Relaxed surfaces of TcO5Li3 (P-1)

Miller indices refer to the conventional cell with roughly a = 5.5 Å, b = 6.1 Å, c = 6.8 Å, alpha = 75.9°, beta = 78.1°, gamma = 63.4°. A slab's termination, or an adsorbate's site, needn't be the most stable one. Unless it was free, the lattice is the bulk crystal's, which may come from another functional.

A (001) slab (12 Li, 20 O and 4 Tc atoms), relaxed in r2SCAN+rVV10:
36
Lattice="5.4881 0 0 -2.7544 5.4679 0 0 0 27.3199" pbc="T T F"
O 2.065 1.855 7.203
Tc 2.084 1.847 8.873
O 0.812 0.564 9.316
O 3.347 0.561 9.302
O 0.818 3.12 9.335
O 3.353 3.095 9.318
Li -0.687 4.483 9.413
Li 2.099 4.654 9.401
Li -0.657 1.84 9.475
Li 3.464 0.482 11.312
Li 0.739 3.29 11.374
O -0.528 1.742 11.486
O 1.994 1.741 11.502
O -0.761 4.667 11.492
O 2.19 4.69 11.473
Li 3.459 3.098 11.663
Tc 0.733 0.473 11.922
O 0.723 0.475 13.613
O 3.444 2.959 13.707
Tc 3.434 2.961 15.398
Li 0.707 0.335 15.657
O -0.793 1.692 15.834
O 2.172 1.692 15.818
O -0.779 4.211 15.847
O 2.172 4.234 15.828
Li 3.427 0.144 15.946
Li 0.702 2.952 16.008
Li -0.665 1.593 17.845
Li -0.687 4.248 17.919
Li 2.099 4.419 17.906
O 0.813 0.338 18.001
O 3.348 0.313 17.985
O 0.819 2.872 18.018
O 3.354 2.869 18.004
Tc 2.083 1.587 18.447
O 2.101 1.579 20.117

A (001) slab (18 Li, 30 O and 6 Tc atoms), relaxed in r2SCAN+rVV10 with the first 20 atoms held:
54
Lattice="5.4881 0 0 -2.7544 5.4679 0 0 0 33.8222" pbc="T T F"
O 0.761 0.508 13.598
O 3.405 2.926 13.722
Tc 3.444 2.969 15.413
Li 0.717 0.345 15.614
O -0.783 1.691 15.83
O -0.772 4.219 15.8
O 2.176 4.245 15.826
O 2.177 1.693 15.879
Li 3.423 0.141 15.959
Li 0.704 2.966 16
Li -0.637 1.612 17.822
O 3.378 2.885 17.943
Li 2.132 4.437 17.863
O 3.379 0.333 17.996
O 0.839 0.359 18.022
O 0.85 2.887 17.992
Li -0.65 4.233 18.209
Tc 2.111 1.609 18.409
O 2.15 1.652 20.1
O -0.694 4.07 20.225
O 2.082 1.869 7.194
Tc 2.101 1.862 8.863
O 0.828 0.579 9.306
O 3.364 0.576 9.291
O 0.835 3.136 9.324
O 3.37 3.112 9.306
Li -0.671 4.498 9.4
Li 2.116 4.669 9.392
Li -0.641 1.857 9.464
Li 3.483 0.497 11.3
Li 0.757 3.306 11.36
O -0.51 1.759 11.477
O 2.012 1.757 11.474
O -0.742 4.681 11.482
O 2.209 4.707 11.47
Li 3.476 3.112 11.67
Tc 0.754 0.491 11.907
Tc -0.687 4.087 21.915
Li 2.079 1.466 22.152
O 0.577 2.819 22.345
O 3.543 2.821 22.348
O -1.945 5.365 22.341
O 0.591 5.339 22.352
Li 4.798 1.271 22.462
Li 2.072 4.081 22.523
Li 0.738 0.08 24.422
Li 0.708 2.721 24.358
Li 0.684 5.377 24.43
O 4.72 1.442 24.498
O 2.185 1.466 24.516
O -0.761 3.999 24.516
O 2.191 4.002 24.531
Tc 3.454 2.716 24.959
O 3.473 2.709 26.629
